Relaxed structures from a DFT study of H at the asymmetric 61.9° grain boundary (1 -5 5)/(-7 -1 1) (Σ17) in fluorite CoSi2

They can include metastable forms and reference structures, such as a clean host or a free molecule. Learned potentials proposed many of the starting structures, and made any amorphous part.

A form of the boundary (Co78H8Si156), relaxed in r2SCAN:
242
Lattice="7.5173 0 0.0034 1.8793 13.4211 0.012 -3.8991 5.9077 29.5142" pbc="T T T"
Si 3.748 1.337 0.227
Si 7.506 1.335 0.227
Co 5.624 2.682 0.448
Co 1.864 2.68 0.457
Si 3.738 4.003 0.71
Si 7.497 4.004 0.71
Si 3.758 6.559 1.007
Si 7.515 6.558 1.007
Co 1.889 7.872 1.027
Co 5.649 7.874 1.028
Si 3.797 9.201 1.208
Si 7.557 9.205 1.205
Si 3.77 11.806 1.586
Si 7.528 11.809 1.582
Co 1.889 13.101 1.852
Co 5.643 13.102 1.85
Si 1.878 1.008 2.028
Si 5.636 1.005 2.015
Si 1.843 3.698 2.497
Si 5.602 3.697 2.489
Co 3.716 5.097 2.877
Co 7.475 5.098 2.876
Si 1.833 6.473 2.852
Si 5.592 6.474 2.85
Si 1.961 9.054 2.914
Si 5.727 9.055 2.917
Co 3.808 10.282 3.303
Co 7.573 10.291 3.303
Si 1.92 11.579 3.528
Si 5.673 11.577 3.524
Si 1.85 14.067 3.927
Si 5.602 14.068 3.922
Co 1.841 1.941 4.108
Co 5.602 1.933 4.083
Si -0.044 3.216 4.19
Si 3.719 3.214 4.195
H 0.876 9.107 4.253
H 4.652 9.102 4.259
Si 3.655 6.593 4.601
Si 7.42 6.595 4.6
Co 1.752 7.875 4.878
Co 5.508 7.867 4.877
Si 3.704 11.263 5.339
Si 7.472 11.267 5.338
Si 5.585 3.444 5.826
Co 3.704 4.75 5.804
Co -0.066 4.752 5.799
Co 1.84 12.496 5.846
Co 5.586 12.501 5.816
Si 3.713 13.905 5.816
Si 7.475 13.873 5.777
Si 1.825 3.453 5.854
Si 5.571 6 6.241
Si 3.641 8.769 6.182
Si 7.41 8.768 6.187
Si 1.811 6.002 6.263
Si 1.802 10.43 6.888
Si 5.557 10.44 6.862
Co 1.777 8.239 7.44
Co 5.534 8.28 7.412
Si 1.815 13.969 7.616
Si 5.596 13.98 7.597
Si 5.577 2.278 7.795
Si 1.816 2.341 7.891
Si -0.059 4.391 8.022
Si 3.685 4.385 8.027
H 3.992 12.011 8.213
H 7.143 12.022 8.21
Co 1.844 11.937 8.492
Co 5.576 11.946 8.464
Si 5.562 6.288 8.621
Si 1.802 6.181 8.66
Si -0.088 8.005 8.867
Si 3.67 8.005 8.872
Co -0.09 2.286 9.083
Co 3.72 2.275 9.086
Si 1.806 9.78 9.319
Si 5.565 9.77 9.33
Co 5.567 4.052 9.516
Co 3.714 5.849 9.837
Co -0.106 5.851 9.837
Si 3.681 11.639 9.826
Si 7.489 11.637 9.81
Si 1.814 13.527 10.142
Si 5.576 13.532 10.161
Si 7.454 15.271 10.5
Si 3.692 15.356 10.478
Co -0.07 9.511 10.591
Co 3.684 9.512 10.596
Si 0.01 3.77 10.874
Si 3.615 3.768 10.876
Si 1.807 5.612 11.211
Si 5.565 5.685 11.273
Co 7.452 13.221 11.419
Co 3.696 13.26 11.4
Si -0.071 7.438 11.578
Si 3.69 7.437 11.581
Si 1.809 9.285 11.941
Si 5.564 9.287 11.94
Co 5.571 3.518 12.064
Co 1.812 3.491 12.16
Si -0.06 11.093 12.333
Si 3.692 11.113 12.333
Si 1.82 12.966 12.717
Si 5.568 12.968 12.72
Co 1.81 7.175 12.866
Co 5.569 7.206 12.906
Si 3.696 14.815 13.103
Si 7.455 14.827 13.081
Si -0.086 3.23 13.442
Si 3.71 3.23 13.445
Co 1.82 10.856 13.626
Co 5.57 10.86 13.62
Si 1.816 5.075 13.822
Si 5.574 5.078 13.809
Si -0.064 6.921 14.194
Si 3.685 6.92 14.197
Co 1.803 14.556 14.389
Co 5.589 14.555 14.393
Si 1.817 8.751 14.558
Si 5.576 8.769 14.583
Si -0.065 10.584 14.925
Si 3.694 10.602 14.95
Co -0.078 4.798 15.115
Co 3.708 4.797 15.119
Si 1.826 12.433 15.31
Si 5.575 12.432 15.314
Si -0.063 14.275 15.699
Si 3.695 14.278 15.685
Co -0.059 8.493 15.887
Co 3.691 8.497 15.882
Si 1.801 16.123 16.063
Si 5.597 16.123 16.066
Si -1.944 4.526 16.426
Si 1.815 4.539 16.404
Co -0.058 12.147 16.601
Co 3.701 12.178 16.641
Si -0.057 6.385 16.787
Si 3.691 6.387 16.79
Si 1.819 8.241 17.175
Si 5.571 8.261 17.175
Co 3.698 15.862 17.347
Co -0.06 15.835 17.444
Si -0.053 10.067 17.567
Si 3.702 10.069 17.566
Si 1.821 11.917 17.927
Si 5.582 11.915 17.93
Co -1.941 6.132 18.089
Co 1.815 6.094 18.107
Si -0.054 13.669 18.234
Si 3.704 13.741 18.297
Si 1.896 15.585 18.631
Si 5.501 15.583 18.634
Co 1.827 9.841 18.912
Co 5.581 9.843 18.916
Si 1.818 3.998 19.029
Si -1.943 4.082 19.007
Si -0.065 5.821 19.347
Si 3.697 5.826 19.366
Si -1.978 7.716 19.697
Si 1.83 7.715 19.681
Co 1.797 13.504 19.671
Co 5.617 13.502 19.671
Co -0.057 15.302 19.991
Si -0.054 9.583 20.178
Si 3.705 9.574 20.188
Co 1.791 17.079 20.422
Co 5.601 17.067 20.424
Si 1.841 11.348 20.636
Si 5.598 11.348 20.641
Si 3.709 13.173 20.847
Si -0.051 13.065 20.887
Co -0.066 7.407 21.044
Co 3.667 7.417 21.016
H -1.632 7.331 21.298
H 1.519 7.342 21.295
Si 1.825 14.969 21.481
Si 5.57 14.962 21.485
Si 3.694 17.012 21.616
Si -0.066 17.076 21.713
Si -0.085 5.373 21.911
Si 3.695 5.385 21.891
Co -0.023 11.073 22.095
Co 3.734 11.114 22.068
Si -0.046 8.913 22.646
Si 3.709 8.923 22.62
Si 3.7 13.351 23.244
Si -1.899 10.585 23.321
Si 1.87 10.584 23.325
Si -0.06 13.353 23.266
Si 1.798 5.448 23.691
Si -1.964 5.48 23.73
Co -0.075 6.852 23.692
Co 3.671 6.857 23.662
Co 1.807 14.603 23.704
Co 5.577 14.602 23.708
Si -0.074 15.909 23.682
Si 3.686 15.901 23.653
Si -1.961 8.087 24.17
Si 1.807 8.091 24.169
Co 0.003 11.486 24.631
Co 3.759 11.479 24.629
Si -1.909 12.758 24.908
Si 1.856 12.76 24.907
H 0.859 10.252 25.248
H 4.635 10.247 25.255
Si 1.792 16.14 25.313
Si 5.555 16.137 25.317
Co -0.091 17.42 25.425
Co 3.67 17.412 25.4
Si -0.091 5.285 25.585
Si 3.661 5.286 25.581
Si -0.162 7.777 25.983
Si 3.591 7.775 25.98
Co -2.062 9.063 26.205
Co 1.703 9.071 26.204
Si -0.216 10.298 26.591
Si 3.55 10.3 26.593
Co -1.965 14.255 26.632
Co 1.795 14.256 26.631
Si -0.081 12.88 26.658
Si 3.678 12.881 26.655
Si -0.091 15.656 27.019
Si 3.668 15.655 27.011
Si -0.125 18.348 27.492
Si 3.633 18.345 27.48
Co -0.132 6.252 27.658
Co 3.622 6.252 27.656
Si -2.017 7.545 27.925
Si 1.741 7.547 27.921
Si -2.046 10.148 28.303
Si 1.714 10.153 28.299
Co -0.138 11.48 28.48
Co 3.622 11.482 28.48
Si -2.004 12.795 28.5
Si 1.753 12.795 28.501
Si -1.986 15.349 28.798
Si 1.773 15.35 28.798
Co -0.113 16.671 29.059
Co 3.647 16.674 29.05
Si -1.995 18.018 29.281
Si 1.763 18.016 29.28

A form of the boundary (Co78H8Si156), relaxed in r2SCAN:
242
Lattice="7.5173 0 0.0027 1.8793 13.4211 0.01 -3.8955 5.9121 29.5138" pbc="T T T"
Si 3.748 1.337 0.227
Si 7.506 1.335 0.227
Co 5.624 2.682 0.449
Co 1.864 2.68 0.458
Si 3.738 4.003 0.71
Si 7.497 4.004 0.71
Si 3.758 6.559 1.006
Si 7.515 6.559 1.007
Co 1.889 7.872 1.027
Co 5.649 7.874 1.028
Si 3.797 9.201 1.208
Si 7.557 9.205 1.205
Si 3.77 11.806 1.586
Si 7.528 11.809 1.582
Co 5.643 13.102 1.85
Co 1.889 13.101 1.852
Si 1.878 1.008 2.028
Si 5.636 1.005 2.016
Si 1.842 3.698 2.497
Si 5.602 3.698 2.489
Si 5.592 6.474 2.85
Co 3.717 5.098 2.877
Co 7.476 5.099 2.876
Si 1.833 6.473 2.852
Si 1.961 9.054 2.914
Si 5.727 9.056 2.917
Co 3.808 10.282 3.303
Co 7.572 10.291 3.303
Si 1.92 11.579 3.529
Si 5.673 11.577 3.524
Si 1.85 14.067 3.927
Si 5.603 14.068 3.922
Co 1.841 1.941 4.108
Co 5.603 1.933 4.083
Si -0.043 3.217 4.191
Si 3.719 3.214 4.195
H 0.872 9.101 4.249
H 4.65 9.101 4.259
Si 3.655 6.594 4.601
Si 7.42 6.596 4.6
Co 1.752 7.876 4.88
Co 5.508 7.868 4.877
Si 3.705 11.262 5.339
Si 7.472 11.267 5.338
Si 5.585 3.445 5.826
Co -0.066 4.752 5.8
Co 3.704 4.751 5.804
Co 1.841 12.496 5.846
Co 5.586 12.501 5.816
Si 3.713 13.905 5.816
Si 7.475 13.873 5.777
Si 1.825 3.453 5.855
Si 5.571 6.001 6.242
Si 3.642 8.769 6.186
Si 7.41 8.768 6.188
Si 1.811 6.003 6.264
Si 1.801 10.43 6.888
Si 5.557 10.44 6.862
Co 1.777 8.239 7.441
Co 5.535 8.281 7.413
Si 1.815 13.968 7.617
Si 5.596 13.98 7.597
Si 5.577 2.277 7.795
Si 1.817 2.34 7.89
Si -0.06 4.391 8.023
Si 3.687 4.385 8.027
H 3.99 12.014 8.214
H 7.142 12.022 8.209
Co 1.846 11.936 8.493
Co 5.576 11.946 8.464
Si 5.562 6.288 8.621
Si 1.803 6.181 8.661
Si -0.087 8.005 8.868
Si 3.671 8.006 8.872
Co -0.09 2.286 9.084
Co 3.72 2.275 9.086
Si 1.807 9.78 9.321
Si 5.565 9.77 9.33
Co 5.568 4.051 9.516
Co 3.714 5.849 9.837
Co -0.106 5.851 9.837
Si 3.681 11.639 9.827
Si 7.49 11.637 9.81
Si 1.814 13.527 10.142
Si 5.577 13.532 10.161
Si 7.454 15.271 10.5
Si 3.693 15.356 10.478
Co -0.069 9.511 10.592
Co 3.684 9.512 10.596
Si 0.01 3.77 10.874
Si 3.615 3.768 10.876
Si 1.808 5.612 11.211
Si 5.565 5.685 11.273
Co 7.453 13.221 11.419
Co 3.696 13.26 11.4
Si -0.07 7.438 11.578
Si 3.691 7.437 11.581
Si 1.809 9.285 11.942
Si 5.565 9.287 11.94
Co 5.572 3.518 12.064
Co 1.813 3.491 12.16
Si -0.06 11.093 12.333
Si 3.692 11.113 12.333
Si 1.82 12.966 12.718
Si 5.568 12.969 12.72
Co 1.81 7.175 12.867
Co 5.569 7.206 12.906
Si 3.696 14.815 13.103
Si 7.456 14.827 13.081
Si -0.086 3.231 13.442
Si 3.71 3.23 13.445
Co 1.82 10.857 13.627
Co 5.57 10.86 13.62
Si 1.816 5.076 13.823
Si 5.574 5.078 13.809
Si -0.063 6.921 14.195
Si 3.686 6.92 14.197
Co 1.804 14.557 14.39
Co 5.589 14.555 14.393
Si 1.817 8.751 14.558
Si 5.576 8.769 14.583
Si -0.064 10.584 14.925
Si 3.694 10.602 14.95
Co -0.078 4.798 15.116
Co 3.708 4.797 15.119
Si 1.826 12.434 15.311
Si 5.575 12.432 15.314
Si -0.062 14.276 15.7
Si 3.695 14.278 15.685
Co -0.058 8.494 15.888
Co 3.692 8.497 15.882
Si 1.801 16.123 16.064
Si 5.598 16.123 16.066
Si -1.944 4.527 16.427
Si 1.816 4.539 16.405
Co -0.057 12.148 16.602
Co 3.701 12.178 16.642
Si -0.057 6.385 16.788
Si 3.692 6.387 16.79
Si 1.82 8.241 17.175
Si 5.572 8.261 17.175
Co 3.699 15.862 17.348
Co -0.06 15.836 17.445
Si -0.053 10.067 17.568
Si 3.703 10.069 17.566
Si 1.821 11.917 17.928
Si 5.582 11.916 17.93
Co -1.941 6.132 18.09
Co 1.815 6.094 18.108
Si -0.053 13.669 18.235
Si 3.704 13.741 18.297
Si 1.897 15.586 18.632
Si 5.502 15.584 18.634
Co 1.828 9.841 18.912
Co 5.581 9.843 18.916
Si 1.819 3.998 19.03
Si -1.942 4.082 19.008
Si -0.065 5.822 19.348
Si 3.698 5.827 19.366
Si -1.978 7.716 19.699
Si 1.83 7.715 19.681
Co 1.798 13.504 19.672
Co 5.618 13.503 19.671
Co -0.056 15.302 19.992
Si -0.053 9.583 20.178
Si 3.705 9.574 20.188
Co 1.792 17.079 20.423
Co 5.601 17.068 20.425
Si 1.841 11.348 20.637
Si 5.599 11.349 20.64
Si 3.709 13.173 20.848
Si -0.05 13.065 20.887
Co -0.064 7.407 21.044
Co 3.666 7.418 21.016
H -1.63 7.332 21.299
H 1.522 7.34 21.294
Si 1.825 14.969 21.482
Si 5.571 14.963 21.485
Si 3.695 17.013 21.618
Si -0.065 17.076 21.714
Si -0.084 5.374 21.911
Si 3.696 5.385 21.891
Co -0.023 11.073 22.096
Co 3.735 11.115 22.068
Si -0.046 8.913 22.647
Si 3.711 8.924 22.62
Si 3.701 13.351 23.244
Si -1.899 10.586 23.32
Si 1.87 10.585 23.323
Si -0.059 13.353 23.267
Si 1.798 5.449 23.692
Si -1.964 5.48 23.731
Co -0.074 6.853 23.693
Co 3.671 6.858 23.662
Co 1.807 14.603 23.705
Co 5.578 14.601 23.709
Si -0.073 15.908 23.683
Si 3.687 15.901 23.654
Si -1.96 8.087 24.17
Si 1.807 8.091 24.17
Co 0.004 11.486 24.631
Co 3.76 11.478 24.629
Si -1.909 12.758 24.909
Si 1.857 12.759 24.908
H 0.861 10.253 25.249
H 4.639 10.253 25.259
Si 1.793 16.14 25.313
Si 5.555 16.137 25.317
Co -0.091 17.42 25.425
Co 3.671 17.412 25.401
Si -0.091 5.286 25.586
Si 3.662 5.287 25.581
Si -0.161 7.777 25.985
Si 3.592 7.775 25.98
Co -2.061 9.062 26.206
Co 1.704 9.071 26.205
Si -0.215 10.298 26.591
Si 3.551 10.3 26.594
Co -1.964 14.255 26.632
Co 1.795 14.256 26.631
Si -0.08 12.879 26.659
Si 3.678 12.881 26.657
Si -0.09 15.656 27.019
Si 3.669 15.655 27.012
Si -0.124 18.349 27.493
Si 3.634 18.345 27.481
Co -0.131 6.252 27.659
Co 3.623 6.252 27.656
Si -2.016 7.545 27.927
Si 1.742 7.547 27.922
Si -2.045 10.149 28.304
Si 1.715 10.153 28.3
Co -0.138 11.479 28.481
Co 3.623 11.482 28.481
Si -2.004 12.795 28.502
Si 1.754 12.795 28.502
Si -1.985 15.35 28.798
Si 1.774 15.351 28.798
Co -0.112 16.672 29.059
Co 3.647 16.674 29.051
Si -1.994 18.018 29.282
Si 1.764 18.016 29.281

A form of the boundary (Co78H8Si156), relaxed in r2SCAN:
242
Lattice="7.5173 0 0.0051 1.8793 13.4211 0.0033 -3.7539 5.9787 29.5091" pbc="T T T"
Si 3.758 1.333 0.226
Si 7.522 1.331 0.224
Co 1.88 2.68 0.446
Co 5.642 2.679 0.449
Si 3.763 4.001 0.711
Si 7.516 4.006 0.71
Si 3.761 6.557 1.004
Si 7.519 6.565 1
Co 1.888 7.876 1.024
Co 5.633 7.88 1.025
Si 3.758 9.213 1.225
Si 7.52 9.198 1.205
Si 3.759 11.821 1.575
Si 7.518 11.784 1.613
Co 1.871 13.099 1.855
Co 5.645 13.098 1.855
Si 1.879 1.009 2.025
Si 5.637 1.01 2.018
Si 1.884 3.702 2.488
Si 5.643 3.704 2.486
Si 1.887 6.478 2.847
Si 5.639 6.478 2.845
Co 3.762 5.095 2.874
Co 7.523 5.114 2.873
Si 1.856 9.063 2.903
Si 5.666 9.065 2.907
Co 3.755 10.33 3.293
Co 7.521 10.238 3.36
Si 1.867 11.585 3.536
Si 5.651 11.581 3.535
Si 1.887 14.077 3.923
Si 5.641 14.079 3.92
Co 5.645 1.947 4.081
Co 1.881 1.952 4.101
Si 0.003 3.229 4.185
Si 3.764 3.221 4.196
H 2.795 9.1 4.333
H 4.743 9.085 4.338
Si 3.761 6.589 4.598
Si 7.528 6.609 4.591
Co 1.9 7.894 4.861
Co 5.628 7.884 4.86
Si 3.76 11.303 5.34
Si 7.526 11.298 5.344
Si 5.645 3.458 5.824
Co 0.002 4.761 5.795
Co 3.77 4.763 5.805
Co 1.889 12.522 5.85
Co 5.638 12.528 5.82
Si 3.761 13.93 5.819
Si 7.524 13.903 5.784
Si 1.886 3.465 5.851
Si 7.526 8.867 6.042
Si 5.654 6.018 6.232
Si 3.759 8.76 6.247
Si 1.875 6.022 6.256
Si 1.889 10.457 6.892
Si 5.638 10.469 6.868
Co 1.856 8.265 7.421
Co 5.678 8.307 7.393
Si 1.872 13.993 7.62
Si 5.654 14.006 7.601
Si 5.644 2.303 7.799
Si 1.884 2.364 7.893
Si 0.012 4.411 8.02
Si 3.756 4.408 8.026
H 4.058 12.043 8.216
H 7.207 12.049 8.215
Co 1.894 11.961 8.495
Co 5.639 11.973 8.469
Si 5.65 6.315 8.612
Si 1.874 6.207 8.652
Si 0.006 8.03 8.873
Si 3.764 8.03 8.857
Co -0.02 2.309 9.086
Co 3.789 2.302 9.088
Si 1.882 9.803 9.315
Si 5.65 9.794 9.326
Co 5.643 4.08 9.514
Co -0.028 5.874 9.839
Co 3.792 5.881 9.823
Si 3.742 11.665 9.825
Si 7.551 11.662 9.817
Si 1.883 13.552 10.144
Si 5.647 13.558 10.165
Si 7.523 15.297 10.503
Si 3.763 15.38 10.482
Co 0.009 9.535 10.595
Co 3.763 9.533 10.584
Si 0.085 3.794 10.874
Si 3.691 3.798 10.874
Si 1.887 5.639 11.206
Si 5.64 5.711 11.272
Co 7.522 13.247 11.423
Co 3.766 13.283 11.402
Si 0.006 7.461 11.576
Si 3.767 7.462 11.579
Si 1.89 9.309 11.938
Si 5.639 9.311 11.94
Co 5.645 3.545 12.063
Co 1.89 3.518 12.16
Si 0.015 11.118 12.334
Si 3.767 11.135 12.329
Si 1.891 12.991 12.717
Si 5.639 12.994 12.723
Co 1.888 7.2 12.863
Co 5.644 7.231 12.905
Si 3.771 14.841 13.103
Si 7.529 14.855 13.083
Si -0.011 3.257 13.438
Si 3.785 3.256 13.445
Co 1.897 10.881 13.623
Co 5.644 10.885 13.62
Si 1.893 5.101 13.82
Si 5.65 5.104 13.808
Si 0.013 6.947 14.191
Si 3.761 6.945 14.198
Co 1.878 14.583 14.387
Co 5.663 14.581 14.393
Si 1.893 8.776 14.555
Si 5.652 8.794 14.583
Si 0.011 10.61 14.923
Si 3.769 10.628 14.951
Co -0.001 4.824 15.112
Co 3.785 4.821 15.119
Si 1.901 12.459 15.308
Si 5.65 12.457 15.315
Si 0.012 14.301 15.698
Si 3.769 14.303 15.685
Co 0.019 8.519 15.886
Co 3.766 8.524 15.882
Si 1.878 16.149 16.061
Si 5.674 16.147 16.068
Si -1.867 4.55 16.423
Si 1.892 4.563 16.402
Co 0.019 12.173 16.6
Co 3.774 12.204 16.643
Si 0.024 6.41 16.783
Si 3.771 6.413 16.788
Si 1.895 8.27 17.177
Si 5.647 8.286 17.172
Co 3.773 15.886 17.346
Co 0.017 15.859 17.442
Si 0.023 10.093 17.566
Si 3.772 10.095 17.567
Si 1.895 11.943 17.927
Si 5.657 11.943 17.929
Co 1.897 6.121 18.104
Co -1.859 6.157 18.083
Si 0.023 13.694 18.234
Si 3.775 13.765 18.299
Si 1.972 15.606 18.631
Si 5.578 15.61 18.632
Co 1.899 9.871 18.921
Co 5.653 9.869 18.911
Si 1.899 4.024 19.024
Si -1.861 4.107 19.002
Si 0.016 5.846 19.341
Si 3.779 5.852 19.362
Si -1.888 7.742 19.688
Si 1.92 7.739 19.681
Co 1.87 13.524 19.683
Co 5.69 13.53 19.667
Co 0.02 15.325 19.992
Si 0.012 9.61 20.179
Si 3.781 9.602 20.191
Co 1.874 17.102 20.417
Co 5.683 17.096 20.42
Si 1.899 11.374 20.649
Si 5.657 11.374 20.633
Si 0.013 13.09 20.893
Si 3.789 13.197 20.853
Co 0.024 7.431 21.037
Co 3.769 7.443 21.011
H -1.545 7.355 21.291
H 1.604 7.361 21.29
Si 1.906 14.997 21.479
Si 5.651 14.994 21.486
Si 3.779 17.041 21.613
Si 0.018 17.102 21.706
Si 0.009 5.398 21.905
Si 3.791 5.411 21.886
Co -0.016 11.097 22.112
Co 3.807 11.139 22.085
Si 0.024 8.935 22.638
Si 3.774 8.947 22.614
Si 3.787 13.382 23.25
Si 1.903 10.644 23.259
Si 0.008 13.387 23.273
Si -1.864 10.538 23.464
Si -1.861 5.502 23.721
Si 1.901 5.474 23.686
Co 0.025 6.876 23.686
Co 3.773 6.882 23.656
Co 1.893 14.642 23.701
Co 5.661 14.643 23.711
Si 0.018 15.946 23.681
Si 3.776 15.939 23.654
Si -1.864 8.107 24.162
Si 1.903 8.101 24.166
Co 0.035 11.52 24.645
Co 3.762 11.51 24.645
Si -1.865 12.795 24.914
Si 1.902 12.816 24.908
H 0.92 10.32 25.168
H 2.867 10.304 25.173
Si 1.898 16.183 25.309
Si 5.66 16.175 25.32
Co 0.017 17.458 25.424
Co 3.782 17.452 25.405
Si 0.022 5.326 25.586
Si 3.776 5.327 25.583
Si 0.012 7.823 25.97
Si 3.795 7.82 25.969
Co -1.859 9.166 26.146
Co 1.908 9.075 26.213
Si -0.003 10.339 26.599
Si 3.807 10.342 26.603
Co -1.861 14.29 26.633
Co 1.901 14.309 26.631
Si 0.024 12.926 26.661
Si 3.776 12.927 26.659
Si 0.019 15.7 27.02
Si 3.779 15.702 27.018
Si 0.025 18.395 27.488
Si 3.784 18.395 27.481
Co 0.017 6.306 27.65
Co 3.791 6.305 27.651
Si -1.855 7.62 27.893
Si 1.903 7.583 27.931
Si -1.857 10.206 28.301
Si 1.905 10.191 28.281
Co 0.03 11.525 28.48
Co 3.775 11.528 28.481
Si -1.856 12.839 28.505
Si 1.901 12.848 28.502
Si -1.853 15.399 28.795
Si 1.899 15.404 28.795
Co 0.021 16.725 29.057
Co 3.783 16.724 29.059
Si -1.859 18.074 29.282
Si 1.904 18.071 29.28
